Relaxed structures from a DFT study of the asymmetric 35° grain boundary (7 -9 2 13)/(-5 -1 6 17) in hcp Ru

They can include metastable forms and reference structures, such as a clean host or a free molecule. Learned potentials proposed many of the starting structures, and made any amorphous part.

A form of the boundary (Ru304), relaxed in r2SCAN:
304
Lattice="8.3278 0 0.0011 0.4255 15.0423 -0.0069 -1.5072 -2.7349 33.3219" pbc="T T T"
Ru 1.865 0.31 0.092
Ru 7.785 6.458 0.125
Ru 3.174 7.072 0.312
Ru 0.756 13.215 0.324
Ru 4.482 13.841 0.516
Ru 1.641 4.934 0.576
Ru 5.367 5.554 0.751
Ru 2.941 11.69 0.764
Ru 6.666 12.309 0.937
Ru 3.838 3.419 1.004
Ru 7.569 4.043 1.182
Ru 5.141 10.168 1.181
Ru 6.036 1.899 1.421
Ru 0.527 10.792 1.363
Ru 1.432 2.519 1.603
Ru 7.322 8.644 1.64
Ru 8.23 0.374 1.845
Ru 2.736 9.27 1.796
Ru 3.621 0.994 2.015
Ru 1.188 7.119 2.082
Ru 4.924 7.75 2.249
Ru 2.503 13.889 2.282
Ru 3.41 5.622 2.534
Ru 6.236 14.515 2.462
Ru 7.124 6.219 2.708
Ru 4.711 12.377 2.687
Ru 5.598 4.096 2.925
Ru 8.411 12.991 2.868
Ru 1.021 4.72 3.148
Ru 6.871 10.837 3.116
Ru 7.799 2.575 3.339
Ru 2.306 11.478 3.309
Ru 0.776 9.336 3.525
Ru 3.203 3.221 3.56
Ru 4.456 9.927 3.731
Ru 1.656 1.068 3.785
Ru 5.393 1.691 3.96
Ru 2.919 7.805 4.005
Ru 6.721 8.449 4.228
Ru 4.263 14.575 4.208
Ru 7.57 0.144 4.417
Ru 5.21 6.295 4.479
Ru 0.536 6.953 4.63
Ru 6.467 13.063 4.658
Ru 1.826 13.7 4.84
Ru 7.357 4.797 4.92
Ru 0.3 11.575 5.033
Ru 2.791 5.427 5.124
Ru 4.073 12.167 5.219
Ru 1.239 3.24 5.352
Ru 4.949 3.905 5.492
Ru 2.6 10.045 5.524
Ru 6.185 10.611 5.626
Ru 3.451 1.732 5.66
Ru 7.115 2.331 5.796
Ru 4.6 8.418 5.861
Ru 0.165 9.228 5.985
Ru 5.591 0.178 6.141
Ru 1.06 0.803 6.373
Ru 0.881 5.386 6.725
Ru 2.156 7.735 6.692
Ru 8.214 13.773 6.682
Ru 3.573 14.311 6.751
Ru 2.061 12.151 6.882
Ru 6.136 5.95 6.951
Ru 2.893 3.802 7.308
Ru 5.778 12.882 7.255
Ru 6.564 8.553 7.372
Ru 4.197 10.893 7.478
Ru 7.798 11.296 7.473
Ru 5.253 2.464 7.668
Ru 7.625 3.789 7.883
Ru 7.462 1.149 7.993
Ru 3.721 6.151 7.98
Ru 2.972 1.399 8.08
Ru -0.106 6.907 8.315
Ru 4.091 8.688 8.361
Ru 0.541 9.354 8.605
Ru 5.003 -0.059 8.674
Ru 1.096 -0.372 8.823
Ru 1.122 2.494 9.11
Ru 5.44 4.462 9.093
Ru 1.119 12.194 9.099
Ru 3.828 12.857 9.131
Ru 1.705 5.001 9.331
Ru 5.851 7.038 9.34
Ru 6.373 9.767 9.54
Ru 2.168 7.616 9.55
Ru 6.733 12.382 9.704
Ru 2.687 10.359 9.78
Ru 6.943 -0.112 10.102
Ru 7.116 2.621 10.16
Ru 3.459 3.142 10.266
Ru 7.631 5.283 10.348
Ru 3.086 0.487 10.378
Ru 3.876 5.875 10.61
Ru 8.082 8 10.648
Ru 4.389 8.556 10.91
Ru 0.233 10.617 10.868
Ru 4.828 11.243 11.068
Ru 0.636 13.317 11.192
Ru 5.229 13.856 11.243
Ru 0.658 0.893 11.253
Ru 1.08 3.564 11.421
Ru 5.236 1.455 11.496
Ru 5.667 4.14 11.674
Ru 1.51 6.211 11.683
Ru 6.119 6.785 11.943
Ru 1.976 8.858 11.909
Ru 2.419 11.552 12.124
Ru 6.552 9.477 12.164
Ru 2.389 -0.914 12.38
Ru 7.01 12.114 12.406
Ru 2.868 1.819 12.53
Ru 7.006 -0.253 12.639
Ru 3.262 4.44 12.737
Ru 7.455 2.409 12.784
Ru 7.869 5.047 12.991
Ru 3.721 7.1 12.97
Ru -0.002 7.706 13.226
Ru 4.161 9.777 13.209
Ru 4.6 12.429 13.403
Ru 0.453 10.362 13.459
Ru 4.608 0.053 13.631
Ru 0.884 13.014 13.7
Ru 5.042 2.711 13.824
Ru 0.892 0.647 13.879
Ru 5.471 5.355 14.049
Ru 1.309 3.302 14.082
Ru 1.748 5.951 14.293
Ru 5.912 8.023 14.28
Ru 2.194 8.616 14.53
Ru 6.373 10.67 14.486
Ru 2.636 11.268 14.742
Ru 6.792 13.338 14.716
Ru 6.809 0.967 14.916
Ru 2.657 -1.106 14.953
Ru 7.236 3.621 15.119
Ru 3.074 1.552 15.17
Ru 3.509 4.209 15.367
Ru 7.668 6.267 15.351
Ru 3.954 6.862 15.603
Ru -0.218 8.923 15.577
Ru 4.386 9.518 15.83
Ru 0.226 11.577 15.791
Ru 0.228 -0.792 16.009
Ru 4.829 12.175 16.037
Ru 0.675 1.868 16.191
Ru 4.831 -0.2 16.26
Ru 1.101 4.522 16.426
Ru 5.271 2.463 16.458
Ru 1.551 7.177 16.634
Ru 5.7 5.115 16.686
Ru 6.15 7.77 16.895
Ru 1.98 9.829 16.863
Ru 6.576 10.424 17.13
Ru 2.419 12.492 17.061
Ru 2.422 0.117 17.284
Ru 7.023 13.084 17.312
Ru 7.024 0.715 17.53
Ru 2.864 2.774 17.491
Ru 7.469 3.369 17.744
Ru 3.297 5.43 17.718
Ru -0.417 6.025 17.969
Ru 3.742 8.083 17.954
Ru 0.015 8.671 18.201
Ru 4.177 10.74 18.151
Ru 0.442 11.324 18.405
Ru 4.594 13.398 18.368
Ru 0.458 -1.046 18.605
Ru 4.614 1.024 18.579
Ru 0.877 1.622 18.835
Ru 5.056 3.676 18.791
Ru 1.339 4.269 19.041
Ru 5.502 6.341 19.028
Ru 5.942 8.99 19.239
Ru 1.78 6.936 19.272
Ru 6.358 11.645 19.442
Ru 2.208 9.581 19.497
Ru 6.366 -0.722 19.62
Ru 2.643 12.239 19.69
Ru 2.65 -0.137 19.917
Ru 6.797 1.93 19.862
Ru 3.09 2.515 20.112
Ru 7.253 4.586 20.095
Ru -0.618 7.245 20.33
Ru 3.529 5.192 20.351
Ru -0.205 9.883 20.537
Ru 3.988 7.852 20.583
Ru 0.245 12.545 20.682
Ru 4.383 10.473 20.791
Ru 0.241 0.178 20.915
Ru 4.862 13.205 20.94
Ru 4.831 0.74 21.196
Ru 0.698 2.814 21.157
Ru 5.275 3.433 21.412
Ru 1.132 5.507 21.378
Ru 5.74 6.081 21.638
Ru 1.583 8.152 21.647
Ru 2.015 10.837 21.824
Ru 6.171 8.728 21.9
Ru 2.022 -1.564 22.078
Ru 6.614 -1.025 22.129
Ru 6.593 11.399 22.068
Ru 2.423 1.049 22.253
Ru 2.862 3.736 22.411
Ru 7.017 1.675 22.453
Ru -0.831 4.292 22.673
Ru 3.374 6.417 22.71
Ru 4.164 11.805 22.943
Ru -0.381 7.009 22.973
Ru 3.791 9.15 23.055
Ru 0.135 9.671 23.161
Ru 0.307 12.404 23.219
Ru 4.564 1.933 23.541
Ru 0.518 -0.09 23.616
Ru 0.877 2.525 23.781
Ru 5.083 4.675 23.771
Ru 1.4 5.254 23.981
Ru 5.546 7.291 23.99
Ru 3.422 -0.565 24.19
Ru 6.132 0.098 24.221
Ru 1.81 7.83 24.227
Ru 6.129 9.798 24.211
Ru 6.155 12.664 24.498
Ru 2.248 12.351 24.647
Ru 6.71 2.938 24.715
Ru 3.16 3.604 24.96
Ru 7.356 5.384 25.006
Ru 4.278 10.893 25.241
Ru 3.529 6.141 25.341
Ru -0.211 11.142 25.328
Ru -0.374 8.503 25.438
Ru 1.998 9.828 25.652
Ru -0.548 0.995 25.848
Ru 3.054 1.399 25.843
Ru 0.686 3.739 25.949
Ru 4.357 8.49 26.012
Ru 1.472 -0.59 26.066
Ru 5.189 0.141 26.439
Ru 1.114 6.342 26.37
Ru 3.677 -2.019 26.569
Ru -0.964 -1.481 26.638
Ru 5.095 4.557 26.629
Ru 6.369 6.905 26.596
Ru 6.19 11.489 26.948
Ru 1.659 12.114 27.18
Ru 7.086 3.064 27.336
Ru 2.651 3.874 27.46
Ru 0.135 9.961 27.525
Ru 1.066 1.681 27.695
Ru 3.8 10.56 27.661
Ru 4.651 2.246 27.797
Ru 2.301 8.387 27.828
Ru 6.012 9.052 27.969
Ru 3.178 0.125 28.102
Ru 4.46 6.865 28.197
Ru 6.951 0.717 28.288
Ru -0.106 7.495 28.401
Ru 5.425 -1.409 28.48
Ru 0.783 -0.772 28.663
Ru 6.714 5.339 28.69
Ru 2.041 5.997 28.842
Ru -0.319 12.148 28.904
Ru 2.988 -2.283 29.113
Ru 0.53 3.843 29.093
Ru 4.331 4.487 29.316
Ru 1.858 10.601 29.361
Ru 5.595 11.224 29.536
Ru 2.795 2.365 29.59
Ru 6.475 2.956 29.796
Ru 4.047 9.071 29.761
Ru 4.944 0.813 30.012
Ru -0.548 9.716 29.982
Ru 0.379 1.455 30.204
Ru 6.23 7.571 30.173
Ru 1.653 8.196 30.396
Ru -1.16 -0.699 30.453
Ru 2.54 -0.085 30.633
Ru 0.127 6.073 30.613
Ru 3.841 6.67 30.787
Ru 1.015 -2.223 30.859
Ru 4.748 -1.598 31.038
Ru 2.327 4.542 31.072
Ru 6.062 5.173 31.239
Ru 3.629 11.298 31.306
Ru 4.515 3.022 31.524
Ru -0.98 11.918 31.476
Ru -0.071 3.647 31.681
Ru 5.819 9.773 31.717
Ru 1.214 10.393 31.9
Ru 6.723 1.5 31.957
Ru 2.109 2.124 32.14
Ru -0.318 8.248 32.139
Ru 3.412 8.873 32.317
Ru 0.584 -0.017 32.384
Ru 4.309 0.602 32.557
Ru 1.884 6.737 32.57
Ru 5.61 7.357 32.745
Ru 2.769 -1.549 32.805
Ru 6.495 -0.923 32.997
Ru 4.077 5.22 33.008
Ru -0.534 5.834 33.196
Ru 5.386 11.982 33.229

A form of the boundary (Ru280), relaxed in r2SCAN:
280
Lattice="8.3278 0 -0.002 0.4255 15.0423 -0.011 -2.6844 -2.7919 30.7761" pbc="T T T"
Ru 6.02 0.311 0.084
Ru 3.605 6.44 0.135
Ru 7.332 7.069 0.319
Ru 4.912 13.219 0.349
Ru 8.647 13.84 0.531
Ru 5.804 4.929 0.577
Ru 1.195 5.536 0.76
Ru 7.119 11.7 0.761
Ru 2.506 12.316 0.936
Ru 8.001 3.412 1.002
Ru 3.406 4.008 1.186
Ru 0.974 10.172 1.176
Ru 1.877 1.876 1.387
Ru 4.702 10.799 1.377
Ru 5.612 2.534 1.629
Ru 3.168 8.651 1.609
Ru 6.889 9.273 1.779
Ru 4.065 0.397 1.853
Ru 7.8 0.994 2.005
Ru 5.342 7.114 2.076
Ru 0.763 7.739 2.228
Ru 6.667 13.894 2.294
Ru 7.54 5.599 2.538
Ru 2.086 14.518 2.49
Ru 2.954 6.227 2.667
Ru 0.556 12.403 2.729
Ru 4.227 13.031 2.905
Ru 1.46 4.09 2.96
Ru 2.712 10.881 3.125
Ru 5.169 4.707 3.165
Ru 6.479 11.479 3.304
Ru 3.628 2.6 3.428
Ru 7.34 3.218 3.574
Ru 4.945 9.347 3.583
Ru 5.867 1.059 3.734
Ru 0.294 9.991 3.693
Ru 1.176 1.667 3.852
Ru 7.109 7.809 3.941
Ru 2.521 8.393 4.102
Ru 0.103 14.569 4.2
Ru 3.469 0.15 4.43
Ru 0.964 6.226 4.405
Ru 4.749 6.943 4.679
Ru 3.246 4.808 4.837
Ru 2.309 13.113 4.784
Ru 5.994 13.672 4.845
Ru 4.478 11.529 4.956
Ru 6.888 5.436 5.168
Ru 8.195 12.194 5.305
Ru 5.365 3.269 5.384
Ru 6.63 10.118 5.553
Ru 0.588 8.429 5.667
Ru 2.02 10.599 5.661
Ru 7.662 1.846 5.793
Ru 1.648 3.228 5.871
Ru 4.096 9.099 6.001
Ru 1.584 0.588 6.062
Ru 5.353 0.81 6.144
Ru 2.58 6.848 6.31
Ru 6.477 7.81 6.413
Ru 7.886 14.344 6.723
Ru 3.96 14.103 6.899
Ru 3.547 2.059 7.11
Ru -0.488 3.956 7.151
Ru 6.325 12.253 7.16
Ru 4.191 4.596 7.348
Ru 3.718 11.63 7.257
Ru 0.114 6.516 7.363
Ru 0.878 11.912 7.743
Ru 4.573 7.217 7.819
Ru 0.552 9.363 7.789
Ru 5.284 9.813 8.031
Ru 1.052 -0.591 8.198
Ru 1.236 2.126 8.199
Ru 5.901 2.648 8.274
Ru 5.563 -0.019 8.443
Ru 1.764 4.795 8.373
Ru 6.324 5.466 8.638
Ru 2.14 7.511 8.739
Ru 2.716 10.072 8.945
Ru 6.906 8.024 9.01
Ru 7.319 10.79 9.196
Ru 3.13 0.416 9.294
Ru 3.108 12.848 9.266
Ru 7.689 13.36 9.329
Ru 3.558 3.091 9.441
Ru -0.637 0.98 9.557
Ru -0.187 3.649 9.738
Ru 3.969 5.707 9.771
Ru 0.278 6.273 9.997
Ru 4.451 8.386 10.05
Ru 4.895 11.082 10.245
Ru 0.707 8.987 10.322
Ru 1.166 11.623 10.498
Ru 5.285 13.646 10.457
Ru 5.329 1.34 10.58
Ru 1.146 -0.736 10.72
Ru 1.596 1.92 10.847
Ru 5.742 3.961 10.765
Ru 2.009 4.55 11.037
Ru 6.205 6.591 11.048
Ru 2.456 7.218 11.336
Ru 6.637 9.288 11.305
Ru 7.086 11.951 11.495
Ru 2.926 9.889 11.552
Ru 7.07 -0.431 11.709
Ru 3.348 12.54 11.787
Ru 3.359 0.167 11.949
Ru -0.812 2.223 11.877
Ru 3.788 2.822 12.126
Ru -0.383 4.862 12.122
Ru 4.226 5.459 12.374
Ru 0.054 7.52 12.372
Ru 4.68 8.12 12.62
Ru 0.518 10.192 12.603
Ru 5.109 10.783 12.84
Ru 0.931 12.853 12.807
Ru 0.955 0.483 12.991
Ru 5.549 13.45 13.037
Ru 5.547 1.068 13.222
Ru 1.379 3.133 13.191
Ru 5.979 3.719 13.427
Ru 1.816 5.771 13.422
Ru 6.419 6.369 13.684
Ru 2.262 8.439 13.664
Ru 6.868 9.036 13.916
Ru 2.697 11.096 13.892
Ru 2.705 -1.273 14.087
Ru 7.293 11.691 14.14
Ru -1.017 -0.686 14.324
Ru 3.146 1.382 14.258
Ru -0.589 1.973 14.527
Ru 3.572 4.033 14.492
Ru -0.149 4.628 14.747
Ru 4.01 6.689 14.73
Ru 0.289 7.288 14.988
Ru 4.451 9.346 14.963
Ru 0.722 9.941 15.227
Ru 4.896 12.004 15.15
Ru 4.89 -0.374 15.37
Ru 1.172 12.602 15.404
Ru 5.34 2.287 15.547
Ru 1.165 0.224 15.623
Ru 1.611 2.882 15.81
Ru 5.773 4.94 15.785
Ru 2.051 5.539 16.044
Ru 6.211 7.601 16.026
Ru 6.65 10.255 16.247
Ru 2.49 8.195 16.282
Ru 7.079 12.914 16.45
Ru 2.916 10.846 16.515
Ru -1.231 0.537 16.634
Ru 3.356 13.501 16.686
Ru 3.364 1.132 16.882
Ru -0.807 3.192 16.857
Ru 3.8 3.789 17.109
Ru -0.357 5.859 17.089
Ru 0.082 8.509 17.346
Ru 4.246 6.457 17.351
Ru 4.683 9.095 17.583
Ru 0.515 11.16 17.551
Ru 0.513 -1.222 17.737
Ru 5.106 11.745 17.783
Ru 0.953 1.445 17.934
Ru 5.13 -0.624 17.967
Ru 5.544 2.036 18.171
Ru 1.382 4.108 18.154
Ru 6.008 4.708 18.401
Ru 1.835 6.769 18.4
Ru 2.274 9.406 18.648
Ru 6.445 7.366 18.652
Ru 2.703 12.061 18.824
Ru 6.874 10.005 18.897
Ru 2.714 -0.312 18.987
Ru -1.009 12.659 19.064
Ru 3.136 2.34 19.222
Ru -1.025 0.277 19.279
Ru 3.606 5.01 19.437
Ru -0.575 2.94 19.468
Ru -0.144 5.637 19.726
Ru 4.052 7.678 19.736
Ru 4.465 10.308 19.926
Ru 0.32 8.267 20.009
Ru 4.915 12.964 20.054
Ru 0.732 10.888 20.193
Ru 0.776 -1.418 20.316
Ru 4.896 0.605 20.275
Ru 1.166 1.146 20.529
Ru 5.354 3.241 20.451
Ru 1.61 3.842 20.724
Ru 5.784 5.955 20.777
Ru 2.093 6.521 21.002
Ru 6.249 8.579 21.035
Ru 6.699 11.248 21.216
Ru 2.504 9.137 21.333
Ru -1.628 -1.132 21.445
Ru 2.954 -0.62 21.508
Ru 2.932 11.812 21.479
Ru -1.257 1.438 21.577
Ru 3.346 2.156 21.829
Ru -0.845 4.205 21.764
Ru 3.921 4.717 22.035
Ru -0.262 6.762 22.135
Ru 0.498 12.247 22.33
Ru 4.298 7.433 22.401
Ru 0.16 9.58 22.499
Ru 4.826 10.102 22.574
Ru 5.009 12.819 22.576
Ru 0.778 2.415 22.742
Ru 5.184 0.316 23.031
Ru 5.51 2.866 22.985
Ru 1.488 5.011 22.954
Ru 5.947 5.712 23.41
Ru 1.871 7.632 23.425
Ru 2.344 0.598 23.517
Ru -0.264 -0.025 23.613
Ru 6.55 8.272 23.622
Ru 2.514 10.169 23.664
Ru 2.101 -1.875 23.874
Ru -1.825 -2.116 24.051
Ru -0.415 4.418 24.36
Ru 3.482 5.38 24.464
Ru 0.709 11.418 24.629
Ru 4.477 11.641 24.712
Ru 1.966 3.129 24.773
Ru 4.413 9 24.902
Ru -1.601 10.382 24.981
Ru 4.041 1.629 25.112
Ru 5.473 3.799 25.107
Ru -0.568 2.11 25.221
Ru 0.697 8.959 25.39
Ru -2.134 0.035 25.468
Ru -0.827 6.792 25.605
Ru 1.583 0.699 25.817
Ru 0.068 -1.444 25.929
Ru 2.815 7.42 25.937
Ru 3.752 -0.885 25.99
Ru 1.312 5.285 26.094
Ru 2.593 12.079 26.343
Ru 5.098 6.002 26.368
Ru 5.959 -2.341 26.574
Ru 3.541 3.835 26.672
Ru -1.047 4.419 26.832
Ru 4.886 10.561 26.921
Ru 0.195 11.169 27.039
Ru 5.768 2.237 27.08
Ru 1.116 2.881 27.19
Ru -1.279 9.01 27.2
Ru 2.433 9.629 27.346
Ru -0.417 0.749 27.469
Ru 3.35 1.347 27.648
Ru 0.893 7.521 27.609
Ru 4.602 8.138 27.813
Ru 1.834 -0.803 27.869
Ru 5.506 -0.175 28.044
Ru 3.107 6.001 28.107
Ru -1.479 6.629 28.236
Ru 3.976 -2.29 28.283
Ru -0.605 -1.666 28.479
Ru 5.298 4.489 28.546
Ru 0.72 5.114 28.698
Ru -1.739 11.234 28.768
Ru 1.997 11.831 28.921
Ru -0.827 2.955 28.994
Ru 0.45 9.694 29.145
Ru 2.893 3.577 29.165
Ru 1.36 1.429 29.397
Ru 4.184 10.352 29.386
Ru 5.088 2.056 29.597
Ru 2.656 8.22 29.587
Ru 3.556 -0.088 29.838
Ru -1.94 8.816 29.771
Ru -1.058 0.528 30.013
Ru 4.866 6.692 30.013
Ru -2.585 -1.612 30.243
Ru 0.257 7.299 30.196
Ru 1.15 -0.991 30.425
Ru -1.27 5.159 30.455
Ru 2.456 5.788 30.638
Ru 0.041 11.918 30.689

A form of the boundary (Ru286), relaxed in r2SCAN:
286
Lattice="8.3278 0 0.0024 0.4255 15.0423 -0.0121 0.5711 2.1143 31.4125" pbc="T T T"
Ru 5.598 4.451 0.008
Ru 3.164 10.566 -0.006
Ru 6.886 11.205 0.177
Ru 4.059 2.311 0.253
Ru 7.784 2.931 0.449
Ru 5.356 9.063 0.424
Ru 0.75 9.684 0.62
Ru 6.251 0.788 0.687
Ru 1.638 1.413 0.876
Ru 7.569 7.56 0.877
Ru 2.958 8.182 1.042
Ru 0.544 14.32 1.083
Ru 1.423 6.038 1.33
Ru 4.257 14.946 1.262
Ru 5.17 6.648 1.502
Ru 2.705 12.791 1.486
Ru 6.46 13.407 1.692
Ru 3.626 4.498 1.769
Ru 4.931 11.272 1.915
Ru 7.347 5.133 1.953
Ru 8.618 11.889 2.097
Ru 5.816 2.997 2.2
Ru 1.227 3.62 2.361
Ru 7.085 9.74 2.38
Ru 2.519 10.391 2.52
Ru 7.982 1.469 2.638
Ru 3.407 2.085 2.805
Ru 0.971 8.222 2.853
Ru 4.721 8.847 2.958
Ru 2.299 15.019 3.055
Ru 5.56 0.571 3.236
Ru 3.204 6.702 3.22
Ru 4.464 13.475 3.409
Ru 6.935 7.352 3.496
Ru 8.225 14.096 3.647
Ru 5.417 5.192 3.703
Ru 0.813 5.844 3.935
Ru 6.724 11.972 3.921
Ru 2.018 12.592 3.97
Ru 7.608 3.7 4.129
Ru 2.978 4.345 4.31
Ru 0.481 10.406 4.255
Ru 4.304 11.055 4.423
Ru 1.419 2.139 4.572
Ru 2.754 8.891 4.647
Ru 5.168 2.77 4.801
Ru 3.622 0.67 5.035
Ru 6.414 9.576 5.085
Ru 7.308 1.266 5.186
Ru 5.021 7.32 5.175
Ru 6.231 14.091 5.287
Ru 0.348 8.053 5.456
Ru 1.601 14.822 5.648
Ru 7.154 5.9 5.738
Ru 2.652 6.509 5.779
Ru 3.697 13.248 5.846
Ru 2.311 11.01 5.943
Ru 8.386 12.73 5.896
Ru 1.022 4.391 6.139
Ru 4.746 4.969 6.321
Ru 3.164 2.891 6.385
Ru 6.894 3.486 6.568
Ru 8.14 10.439 6.731
Ru 4.066 8.896 6.795
Ru 4.736 11.338 7.037
Ru 0.73 1.917 7.092
Ru 5.192 1.598 7.268
Ru 5.291 14.163 7.52
Ru 7.99 14.762 7.48
Ru 1.005 6.446 7.59
Ru 5.842 7.035 7.701
Ru 1.665 9.038 7.697
Ru 6.24 9.558 8.042
Ru 2.159 11.802 8.135
Ru 2.506 14.361 8.087
Ru 6.857 12.314 8.158
Ru 2.712 1.841 8.534
Ru 2.99 4.643 8.458
Ru 7.503 5.032 8.63
Ru 3.389 7.214 8.677
Ru 7.168 2.44 8.777
Ru 7.951 7.912 9.053
Ru 3.846 10 9.081
Ru 8.515 10.512 9.306
Ru 4.359 12.595 9.291
Ru 0.604 13.248 9.514
Ru 0.576 0.778 9.63
Ru 4.758 2.873 9.646
Ru 4.747 15.27 9.606
Ru 5.163 5.504 9.723
Ru 1.035 3.442 9.838
Ru 1.441 6.071 10.074
Ru 5.601 8.156 10.094
Ru 1.914 8.745 10.312
Ru 6.089 10.833 10.323
Ru 6.531 13.51 10.555
Ru 2.336 11.441 10.663
Ru 6.498 1.038 10.789
Ru 2.785 14.087 10.827
Ru 6.98 3.782 10.914
Ru 2.793 1.713 11.054
Ru 3.235 4.375 11.112
Ru 7.371 6.415 11.125
Ru 3.636 6.994 11.363
Ru 7.836 9.072 11.385
Ru 4.103 9.673 11.645
Ru 8.27 11.746 11.624
Ru 8.712 14.405 11.82
Ru 4.565 12.334 11.886
Ru 0.39 2.024 12.017
Ru 4.99 14.975 12.117
Ru 0.822 4.665 12.202
Ru 4.999 2.614 12.265
Ru 5.416 5.266 12.424
Ru 1.259 7.317 12.422
Ru 5.862 7.918 12.695
Ru 1.696 9.973 12.692
Ru 6.31 10.578 12.923
Ru 2.15 12.648 12.931
Ru 2.571 15.301 13.13
Ru 6.742 13.235 13.168
Ru 2.591 2.94 13.312
Ru 7.19 15.906 13.354
Ru 7.183 3.519 13.548
Ru 3.018 5.579 13.493
Ru 7.62 6.17 13.748
Ru 3.448 8.225 13.737
Ru 8.052 8.823 14.008
Ru 3.889 10.887 14.004
Ru 8.498 11.485 14.243
Ru 4.334 13.542 14.218
Ru 4.338 1.176 14.411
Ru 8.93 14.143 14.461
Ru 0.617 1.765 14.647
Ru 4.785 3.835 14.564
Ru 1.05 4.427 14.84
Ru 5.205 6.484 14.807
Ru 1.479 7.08 15.073
Ru 5.646 9.145 15.05
Ru 1.927 9.739 15.312
Ru 6.092 11.798 15.285
Ru 2.361 12.391 15.547
Ru 6.534 14.456 15.471
Ru 6.527 2.079 15.687
Ru 2.807 15.052 15.727
Ru 2.8 2.675 15.943
Ru 6.973 4.74 15.867
Ru 3.242 5.333 16.129
Ru 7.407 7.392 16.102
Ru 7.855 10.051 16.341
Ru 3.688 7.986 16.364
Ru 4.128 10.647 16.608
Ru 8.284 12.704 16.574
Ru 8.716 15.366 16.767
Ru 4.548 13.296 16.85
Ru 0.403 2.988 16.954
Ru 4.995 15.955 17.003
Ru 5 3.589 17.196
Ru 0.836 5.646 17.171
Ru 5.444 6.244 17.41
Ru 1.281 8.308 17.406
Ru 5.885 8.906 17.677
Ru 1.713 10.961 17.666
Ru 6.316 11.552 17.921
Ru 2.15 13.612 17.866
Ru 2.144 1.226 18.06
Ru 6.743 14.191 18.102
Ru 2.591 3.896 18.246
Ru 6.763 1.83 18.284
Ru 7.184 4.483 18.483
Ru 3.024 6.554 18.491
Ru 7.637 7.158 18.722
Ru 3.471 9.213 18.719
Ru 8.075 9.814 18.992
Ru 3.918 11.865 18.99
Ru 4.335 14.517 19.149
Ru 8.512 12.466 19.213
Ru 4.343 2.156 19.297
Ru 8.944 15.107 19.397
Ru 4.769 4.797 19.528
Ru 0.622 2.727 19.594
Ru 1.064 5.385 19.79
Ru 5.231 7.458 19.769
Ru 1.497 8.059 20.029
Ru 5.697 10.137 20.051
Ru 1.963 10.716 20.289
Ru 6.099 12.756 20.302
Ru 6.541 15.418 20.361
Ru 2.354 13.349 20.5
Ru 6.548 3.044 20.588
Ru 2.836 16.093 20.625
Ru 6.998 5.69 20.751
Ru 2.802 3.621 20.859
Ru 3.244 6.298 21.091
Ru 7.419 8.386 21.102
Ru 3.733 8.975 21.32
Ru 7.892 11.06 21.34
Ru 8.299 13.689 21.576
Ru 4.171 11.627 21.692
Ru 4.586 1.861 21.808
Ru 4.576 14.258 21.768
Ru 8.758 16.353 21.784
Ru 8.73 3.883 21.9
Ru 4.975 4.536 22.123
Ru 0.819 6.619 22.108
Ru 5.488 7.131 22.333
Ru 1.382 9.219 22.361
Ru 2.165 14.691 22.637
Ru 5.945 9.917 22.737
Ru 1.831 12.099 22.784
Ru 6.622 15.29 22.88
Ru 6.343 12.488 22.956
Ru 6.827 2.77 23.327
Ru 2.476 4.817 23.256
Ru 7.175 5.329 23.279
Ru 3.093 7.573 23.372
Ru 7.669 8.093 23.717
Ru 3.491 10.097 23.713
Ru 8.329 10.685 23.824
Ru 1.344 2.369 23.934
Ru 4.043 2.968 23.894
Ru 4.141 15.533 24.146
Ru 8.603 15.214 24.323
Ru 4.598 5.793 24.377
Ru 5.268 8.235 24.619
Ru 1.194 6.693 24.683
Ru 2.44 13.645 24.846
Ru 6.17 14.24 25.029
Ru 4.587 12.162 25.093
Ru 8.311 12.74 25.275
Ru 0.947 4.401 25.518
Ru 7.023 6.121 25.471
Ru 5.637 3.883 25.568
Ru 6.682 10.622 25.635
Ru 2.18 11.232 25.676
Ru 7.732 2.309 25.766
Ru 8.986 9.078 25.958
Ru 3.103 3.04 26.127
Ru 4.312 9.811 26.239
Ru 2.025 15.865 26.228
Ru 2.919 7.555 26.329
Ru 5.712 16.461 26.379
Ru 4.166 14.361 26.613
Ru 6.579 8.24 26.767
Ru 7.914 14.992 26.842
Ru 5.03 6.077 26.991
Ru 6.355 12.786 27.104
Ru 8.853 6.725 27.159
Ru 1.726 13.431 27.286
Ru 7.316 4.539 27.444
Ru 2.61 5.159 27.493
Ru 8.52 11.287 27.479
Ru 3.917 11.94 27.711
Ru 1.109 3.035 27.767
Ru 2.398 9.779 27.918
Ru 4.869 3.656 28.005
Ru 6.13 10.429 28.194
Ru 3.774 16.56 28.178
Ru 7.035 2.112 28.36
Ru 4.612 8.284 28.456
Ru 8.362 8.909 28.561
Ru 5.927 15.046 28.609
Ru 1.352 15.662 28.776
Ru 6.815 6.74 28.894
Ru 2.249 7.392 29.034
Ru 8.107 13.511 29.053
Ru 3.517 14.134 29.214
Ru 0.716 5.242 29.317
Ru 4.403 5.859 29.499
Ru 1.987 11.998 29.461
Ru 5.707 12.633 29.645
Ru 2.873 3.724 29.722
Ru 6.628 4.34 29.928
Ru 4.163 10.484 29.912
Ru 7.91 11.093 30.084
Ru 5.077 2.185 30.152
Ru 8.79 2.811 30.331
Ru 6.375 8.949 30.372
Ru 1.764 9.571 30.537
Ru 7.696 15.718 30.538
Ru 3.083 16.343 30.727
Ru 8.584 7.447 30.794
Ru 3.977 8.068 30.99
Ru 1.55 14.2 30.965
Ru 2.447 5.926 31.238
Ru 5.275 14.82 31.161
